Relaxed structures from a DFT study of AlBr3 adsorbed on α-cristobalite SiO2(101) with 4.9 single silanols per nm²

They can include metastable forms and reference structures, such as a clean host or a free molecule. Learned potentials proposed many of the starting structures, and made any amorphous part.

A slab (AlBr3H16O64Si32), relaxed in r2SCAN+rVV10 with the first 40 atoms held:
116
Lattice="12.8567 0 0 -2.0524 12.6918 0 0 0 29" pbc="T T F"
H 7.08 2.814 5
H 3.353 5.987 5
H -0.375 9.16 5
H 8.755 12.333 5
H 1.73 0.184 5.474
H 10.859 3.357 5.474
H 7.132 6.53 5.474
H 3.405 9.703 5.474
O 5.86 1.102 6.332
O 2.133 4.275 6.332
O 11.262 7.448 6.332
O 7.535 10.621 6.332
Si 6.589 2.542 6.355
Si 2.862 5.715 6.355
Si -0.866 8.888 6.355
Si 8.264 12.061 6.355
Si 2.254 0.294 6.843
O 9.267 0.518 6.773
Si 11.383 3.467 6.843
O 5.539 3.691 6.773
Si 7.656 6.64 6.843
O 1.812 6.864 6.773
Si 3.929 9.813 6.843
O 10.941 10.037 6.773
O 0 2.816 6.898
O 9.129 5.989 6.898
O 5.402 9.162 6.898
O 1.675 12.335 6.898
Si 5.232 0.017 7.345
O 2.383 1.84 7.29
Si 1.505 3.19 7.345
O 11.512 5.013 7.29
Si 10.634 6.363 7.345
O 7.785 8.186 7.29
Si 6.907 9.536 7.345
O 4.058 11.358 7.29
O 7.806 2.577 7.414
O 4.078 5.75 7.414
O 0.351 8.923 7.414
O 9.48 12.096 7.414
Si 9.099 1.718 7.85
Si 5.375 4.891 7.848
O 10.409 2.668 7.867
O 6.681 5.843 7.863
Si 1.653 8.066 7.854
O 2.954 9.02 7.864
Si 10.78 11.242 7.861
O -0.772 12.192 7.863
O 5.253 0.657 8.823
O 1.591 3.808 8.828
O 10.645 6.966 8.847
O 6.941 10.177 8.822
O 8.856 1.149 9.34
O 5.144 4.311 9.332
O 1.469 7.499 9.36
O 10.588 10.731 9.385
O 0.125 2.106 10.202
O 5.529 8.463 10.216
O 1.799 11.641 10.235
Si 4.608 0.384 10.272
Si 0.938 3.507 10.259
O 9.192 5.301 10.276
Si 9.998 6.701 10.304
Si 6.287 9.893 10.265
O 3.572 1.566 10.632
O -0.112 4.706 10.558
O 5.247 11.076 10.616
O 9.034 7.928 10.692
Si 9.358 1.312 10.867
Si 5.663 4.485 10.855
Si 1.976 7.689 10.89
Si 11.063 10.904 10.928
O 10.841 0.683 11
O 7.123 3.817 11.002
O 3.45 7.09 11.112
O -0.313 10.306 11.125
O 5.822 6.045 11.246
Si 12.349 1.135 11.33
O 9.494 2.862 11.309
O 2.034 9.24 11.317
O 5.781 0.402 11.381
O 2.041 3.512 11.429
Si 8.637 4.236 11.373
O 11.198 6.65 11.404
Si 5.008 7.432 11.364
O 7.45 9.915 11.383
Si 1.238 10.643 11.39
O -1.714 12.456 11.406
Si -0.302 5.848 11.667
O 8.361 0.494 11.84
Si 3.395 2.683 11.804
O 4.621 3.733 11.823
O 0.941 6.844 11.824
Si 8.769 9.082 11.804
Si 5.022 12.205 11.759
O 10.039 10.082 11.864
O 12.437 2.055 12.692
O 8.789 4.962 12.807
O 5.23 8.123 12.819
O 1.43 11.358 12.838
H -0.392 3.95 12.904
O -0.454 4.923 13.08
H 6.11 8.026 13.21
O 8.391 8.449 13.245
H 2.323 11.352 13.21
O 4.661 11.499 13.177
H 3.124 1.044 13.297
O 3.272 1.994 13.253
H 5.028 10.626 13.353
H 12.036 1.744 13.511
H 9.047 4.457 13.591
H 9.034 7.885 13.696
Al -0.788 5.255 14.888
Br 11.227 7.372 14.872
Br 10.546 3.572 15.319
Br 1.169 4.977 15.955

A slab (AlBr3H16O64Si32), relaxed in r2SCAN+rVV10 with the first 40 atoms held:
116
Lattice="12.8567 0 0 -2.0524 12.6918 0 0 0 29" pbc="T T F"
H 7.08 2.814 5
H 3.353 5.987 5
H -0.375 9.16 5
H 8.755 12.333 5
H 1.73 0.184 5.474
H 10.859 3.357 5.474
H 7.132 6.53 5.474
H 3.405 9.703 5.474
O 5.86 1.102 6.332
O 2.133 4.275 6.332
O 11.262 7.448 6.332
O 7.535 10.621 6.332
Si 6.589 2.542 6.355
Si 2.862 5.715 6.355
Si -0.866 8.888 6.355
Si 8.264 12.061 6.355
Si 2.254 0.294 6.843
O 9.267 0.518 6.773
Si 11.383 3.467 6.843
O 5.539 3.691 6.773
Si 7.656 6.64 6.843
O 1.812 6.864 6.773
Si 3.929 9.813 6.843
O 10.941 10.037 6.773
O 0 2.816 6.898
O 9.129 5.989 6.898
O 5.402 9.162 6.898
O 1.675 12.335 6.898
Si 5.232 0.017 7.345
O 2.383 1.84 7.29
Si 1.505 3.19 7.345
O 11.512 5.013 7.29
Si 10.634 6.363 7.345
O 7.785 8.186 7.29
Si 6.907 9.536 7.345
O 4.058 11.358 7.29
O 7.806 2.577 7.414
O 4.078 5.75 7.414
O 0.351 8.923 7.414
O 9.48 12.096 7.414
Si 9.107 1.719 7.853
O 10.408 2.674 7.865
Si 5.379 4.896 7.858
O 6.683 5.847 7.862
Si 1.649 8.066 7.853
O 2.954 9.019 7.864
Si 10.775 11.236 7.851
O -0.775 12.188 7.864
O 5.233 0.628 8.843
O 1.526 3.818 8.83
O 10.654 6.999 8.826
O 6.97 10.191 8.812
O 10.532 10.648 9.333
O 8.921 1.144 9.356
O 5.196 4.371 9.377
O 1.451 7.507 9.356
O 5.516 8.46 10.148
O 9.25 5.294 10.245
Si 6.293 9.878 10.228
Si 4.565 0.382 10.293
O 0.103 2.129 10.253
Si 0.871 3.556 10.279
Si 10.003 6.729 10.273
O 1.685 11.685 10.264
O -0.153 4.758 10.62
O 8.962 7.913 10.622
O 5.229 11.054 10.555
O 3.618 1.625 10.673
Si 9.416 1.328 10.889
Si 5.675 4.562 10.917
Si 1.928 7.704 10.892
Si 11.043 10.817 10.86
O -0.352 10.158 11.014
O 10.887 0.726 11.123
O 7.147 3.95 11.139
O 3.418 7.116 11.097
O -1.661 12.377 11.249
O 9.488 2.879 11.312
Si 4.955 7.503 11.339
O 2.036 9.262 11.31
O 5.76 0.324 11.395
Si 12.442 1.076 11.383
O 2.032 3.585 11.401
Si 8.699 4.285 11.398
O 5.782 6.121 11.352
O 11.172 6.765 11.389
O 7.418 9.911 11.38
Si 1.154 10.619 11.374
Si 5.054 12.202 11.663
O 8.369 0.483 11.811
Si 3.366 2.764 11.805
Si -0.373 5.894 11.757
O 0.908 6.88 11.835
Si 8.736 9.045 11.763
O 10.005 10.042 11.83
O 4.631 3.771 11.857
O 5.149 8.361 12.731
O 8.925 4.988 12.848
O 1.293 11.364 12.796
O -0.194 1.737 12.85
H 4.918 10.319 12.942
O 4.87 11.295 13.085
H 0.686 1.641 13.239
O 3.016 2.121 13.247
H 9.815 4.917 13.219
O -0.736 5.203 13.184
H 5.99 8.232 13.194
O 8.363 8.348 13.18
H -0.274 4.397 13.435
H 8.738 7.483 13.378
H 1.574 10.898 13.598
H 3.701 1.624 13.715
Br 6.049 1.255 14.721
Al 4.595 11.749 14.884
Br 2.914 10.317 15.493
Br 6.572 11.322 15.877

A slab (AlBr3H16O64Si32), relaxed in r2SCAN+rVV10 with the first 40 atoms held:
116
Lattice="12.8567 0 0 -2.0524 12.6918 0 0 0 29" pbc="T T F"
H 7.08 2.814 5
H 3.353 5.987 5
H -0.375 9.16 5
H 8.755 12.333 5
H 1.73 0.184 5.474
H 10.859 3.357 5.474
H 7.132 6.53 5.474
H 3.405 9.703 5.474
O 5.86 1.102 6.332
O 2.133 4.275 6.332
O 11.262 7.448 6.332
O 7.535 10.621 6.332
Si 6.589 2.542 6.355
Si 2.862 5.715 6.355
Si -0.866 8.888 6.355
Si 8.264 12.061 6.355
Si 2.254 0.294 6.843
O 9.267 0.518 6.773
Si 11.383 3.467 6.843
O 5.539 3.691 6.773
Si 7.656 6.64 6.843
O 1.812 6.864 6.773
Si 3.929 9.813 6.843
O 10.941 10.037 6.773
O 0 2.816 6.898
O 9.129 5.989 6.898
O 5.402 9.162 6.898
O 1.675 12.335 6.898
Si 5.232 0.017 7.345
O 2.383 1.84 7.29
Si 1.505 3.19 7.345
O 11.512 5.013 7.29
Si 10.634 6.363 7.345
O 7.785 8.186 7.29
Si 6.907 9.536 7.345
O 4.058 11.358 7.29
O 7.806 2.577 7.414
O 4.078 5.75 7.414
O 0.351 8.923 7.414
O 9.48 12.096 7.414
Si 9.102 1.721 7.853
O 10.411 2.668 7.865
Si 5.378 4.893 7.852
O 6.682 5.848 7.863
Si 1.647 8.063 7.852
O 2.953 9.015 7.864
Si 10.781 11.239 7.853
O -0.774 12.194 7.866
O 5.259 0.653 8.825
O 1.531 3.788 8.844
O 10.705 7.015 8.813
O 6.918 10.152 8.84
O 1.413 7.485 9.34
O 8.869 1.186 9.358
O 5.193 4.331 9.352
O 10.592 10.674 9.359
O 9.309 5.235 10.143
Si 10.051 6.67 10.233
O 5.443 8.49 10.244
O 1.805 11.633 10.231
Si 4.616 0.375 10.275
O 0.133 2.117 10.326
Si 0.922 3.534 10.316
Si 6.261 9.882 10.29
O 3.583 1.56 10.638
O 8.962 7.821 10.575
O -0.107 4.733 10.655
O 5.303 11.108 10.689
Si 9.395 1.339 10.881
Si 5.69 4.522 10.882
Si 1.939 7.651 10.863
Si 11.096 10.829 10.891
O 10.86 0.68 10.998
O 3.4 6.987 11.005
O 7.182 3.932 11.07
O -0.279 10.243 11.095
O 9.537 2.89 11.341
Si 8.726 4.283 11.328
O 5.797 6.081 11.303
O 2.088 9.209 11.263
O 5.784 0.393 11.387
Si 12.376 1.069 11.392
O 2.094 3.557 11.424
O 11.179 6.721 11.381
Si 4.911 7.433 11.361
O 7.462 9.815 11.385
Si 1.272 10.598 11.367
O -1.716 12.367 11.373
Si 8.799 8.99 11.662
Si 3.418 2.691 11.797
O 4.676 3.709 11.828
Si -0.352 5.874 11.779
O 0.908 6.881 11.843
O 10.071 9.951 11.804
Si 5.05 12.256 11.81
O 8.379 0.557 11.859
O 8.921 5.13 12.725
O 12.494 1.798 12.842
O 5.056 8.189 12.778
O 1.459 11.29 12.827
H 8.652 7.134 12.972
O 8.618 8.111 13.103
O 3.254 2.011 13.249
H 9.775 5.019 13.168
O -0.728 5.195 13.205
H 2.336 11.228 13.228
H 3.231 1.05 13.3
O 4.69 11.627 13.255
H -0.266 4.388 13.455
H 12.399 1.26 13.631
H 5.321 7.73 13.588
H 5.363 11.109 13.715
Br 7.791 10.824 14.666
Al 8.367 8.62 14.891
Br 6.67 7.236 15.55
Br 10.347 8.227 15.89

A slab (AlBr3H16O64Si32), relaxed in r2SCAN+rVV10 with the first 40 atoms held:
116
Lattice="12.8567 0 0 -2.0524 12.6918 0 0 0 29" pbc="T T F"
H 7.08 2.814 5
H 3.353 5.987 5
H -0.375 9.16 5
H 8.755 12.333 5
H 1.73 0.184 5.474
H 10.859 3.357 5.474
H 7.132 6.53 5.474
H 3.405 9.703 5.474
O 5.86 1.102 6.332
O 2.133 4.275 6.332
O 11.262 7.448 6.332
O 7.535 10.621 6.332
Si 6.589 2.542 6.355
Si 2.862 5.715 6.355
Si -0.866 8.888 6.355
Si 8.264 12.061 6.355
Si 2.254 0.294 6.843
O 9.267 0.518 6.773
Si 11.383 3.467 6.843
O 5.539 3.691 6.773
Si 7.656 6.64 6.843
O 1.812 6.864 6.773
Si 3.929 9.813 6.843
O 10.941 10.037 6.773
O 0 2.816 6.898
O 9.129 5.989 6.898
O 5.402 9.162 6.898
O 1.675 12.335 6.898
Si 5.232 0.017 7.345
O 2.383 1.84 7.29
Si 1.505 3.19 7.345
O 11.512 5.013 7.29
Si 10.634 6.363 7.345
O 7.785 8.186 7.29
Si 6.907 9.536 7.345
O 4.058 11.358 7.29
O 7.806 2.577 7.414
O 4.078 5.75 7.414
O 0.351 8.923 7.414
O 9.48 12.096 7.414
Si 9.105 1.719 7.846
O 10.405 2.678 7.865
Si 5.381 4.892 7.852
O 6.681 5.85 7.864
Si 1.649 8.061 7.861
O 2.952 9.016 7.865
Si 10.781 11.239 7.856
O -0.773 12.194 7.862
O 5.241 0.646 8.83
O 1.556 3.852 8.811
O 10.608 7.039 8.809
O 6.907 10.175 8.823
O 8.902 1.142 9.339
O 5.237 4.304 9.352
O 1.451 7.48 9.362
O 10.596 10.69 9.364
O 0.107 2.149 10.164
Si 0.882 3.568 10.24
Si 4.597 0.401 10.288
O 9.204 5.393 10.282
Si 9.968 6.83 10.267
O 5.456 8.539 10.285
Si 6.244 9.955 10.275
O 1.8 11.654 10.291
O 3.567 1.6 10.628
O -0.173 4.752 10.563
O 5.239 11.176 10.603
O 8.965 8.019 10.664
Si 9.417 1.343 10.859
Si 5.683 4.531 10.893
Si 1.933 7.65 10.906
Si 11.084 10.9 10.898
O 10.893 0.739 11.056
O 3.415 7.059 11.124
O -0.309 10.273 11.125
O 9.556 2.924 11.208
O 7.166 3.939 11.203
O 5.804 6.098 11.248
Si 12.43 1.144 11.327
Si 8.726 4.284 11.345
O 11.187 6.822 11.324
O 2.023 9.206 11.311
O -1.637 12.465 11.288
O 5.771 0.472 11.4
O 2.027 3.6 11.377
Si 4.954 7.466 11.402
O 7.417 10.006 11.38
Si 1.238 10.614 11.415
Si -0.415 5.89 11.681
O 8.375 0.589 11.831
Si 3.349 2.744 11.759
O 4.628 3.737 11.82
O 0.902 6.802 11.847
Si 8.735 9.171 11.802
Si 5.036 12.297 11.759
O 10.023 10.144 11.85
O -0.269 1.936 12.741
O 9.072 4.92 12.86
O 5.152 8.099 12.879
O 1.442 11.278 12.882
O 11.899 5.035 13.016
H -0.651 4.113 13.119
O 2.998 2.086 13.197
O 8.347 8.538 13.232
O 4.691 11.613 13.189
H 0.526 1.787 13.266
H 6.016 7.994 13.3
H 2.32 11.195 13.274
H 8.278 5.115 13.447
H 3.495 1.318 13.495
H 5.242 10.895 13.512
H 9.041 8.221 13.834
Al 10.32 5.337 14.332
Br 11.162 7.488 14.625
Br 8.162 5.745 15.438
Br 11.027 3.486 15.468

A slab (H16O64Si32), relaxed in r2SCAN+rVV10 with the first 40 atoms held:
112
Lattice="12.8567 0 0 -2.0524 12.6918 0 0 0 25" pbc="T T F"
H 7.08 2.814 5
H 3.353 5.987 5
H -0.375 9.16 5
H 8.755 12.333 5
H 1.73 0.184 5.474
H 10.859 3.357 5.474
H 7.132 6.53 5.474
H 3.405 9.703 5.474
O 5.86 1.102 6.332
O 2.133 4.275 6.332
O 11.262 7.448 6.332
O 7.535 10.621 6.332
Si 6.589 2.542 6.355
Si 2.862 5.715 6.355
Si -0.866 8.888 6.355
Si 8.264 12.061 6.355
Si 2.254 0.294 6.843
O 9.267 0.518 6.773
Si 11.383 3.467 6.843
O 5.539 3.691 6.773
Si 7.656 6.64 6.843
O 1.812 6.864 6.773
Si 3.929 9.813 6.843
O 10.941 10.037 6.773
O 0 2.816 6.898
O 9.129 5.989 6.898
O 5.402 9.162 6.898
O 1.675 12.335 6.898
Si 5.232 0.017 7.345
O 2.383 1.84 7.29
Si 1.505 3.19 7.345
O 11.512 5.013 7.29
Si 10.634 6.363 7.345
O 7.785 8.186 7.29
Si 6.907 9.536 7.345
O 4.058 11.358 7.29
O 7.806 2.577 7.414
O 4.078 5.75 7.414
O 0.351 8.923 7.414
O 9.48 12.096 7.414
Si 5.373 4.891 7.849
Si 9.104 1.72 7.855
O 10.407 2.674 7.865
O 6.681 5.841 7.866
Si 1.653 8.066 7.852
O 2.954 9.022 7.862
Si 10.78 11.239 7.854
O -0.774 12.193 7.863
O 5.266 0.662 8.82
O 1.524 3.833 8.823
O 10.658 6.969 8.841
O 6.935 10.173 8.825
O 5.128 4.317 9.338
O 8.907 1.163 9.361
O 1.476 7.499 9.353
O 10.592 10.675 9.358
O 0.062 2.172 10.233
O 5.517 8.473 10.235
O 1.748 11.679 10.21
Si 4.587 0.402 10.254
Si 0.856 3.586 10.265
O 9.189 5.344 10.304
Si 10.015 6.741 10.301
Si 6.273 9.905 10.267
O 3.565 1.602 10.589
O -0.154 4.795 10.611
O 9.013 7.969 10.618
O 5.236 11.096 10.604
Si 9.371 1.344 10.902
Si 5.632 4.49 10.864
Si 1.952 7.714 10.887
Si 11.068 10.888 10.893
O 7.101 3.84 11.015
O 10.851 0.752 11.131
O 3.424 7.103 11.134
O -0.315 10.28 11.134
O 9.461 2.901 11.339
O 5.78 6.046 11.271
O 2.07 9.281 11.264
O -1.678 12.454 11.274
O 5.744 0.406 11.386
Si 12.395 1.139 11.374
O 2.02 3.587 11.387
Si 8.614 4.275 11.37
O 11.169 6.744 11.43
Si 4.978 7.444 11.376
O 7.432 9.939 11.395
Si 1.233 10.655 11.364
Si 3.33 2.713 11.747
Si 5.005 12.225 11.745
O 8.331 0.526 11.835
O 4.606 3.705 11.838
Si -0.341 5.906 11.785
O 0.896 6.946 11.83
Si 8.763 9.092 11.757
O 10.021 10.104 11.845
O -0.268 1.843 12.832
O 8.743 5.013 12.819
O 5.215 8.134 12.835
O 1.459 11.368 12.815
H 0.633 1.846 13.182
O 2.987 1.972 13.155
H -0.569 4.237 13.246
O -0.481 5.196 13.229
H 6.123 8.098 13.168
O 8.417 8.377 13.179
H 2.358 11.312 13.167
O 4.65 11.508 13.164
H 3.289 1.062 13.261
H 5.007 10.626 13.317
H 8.866 7.547 13.373
H 8.687 4.471 13.609
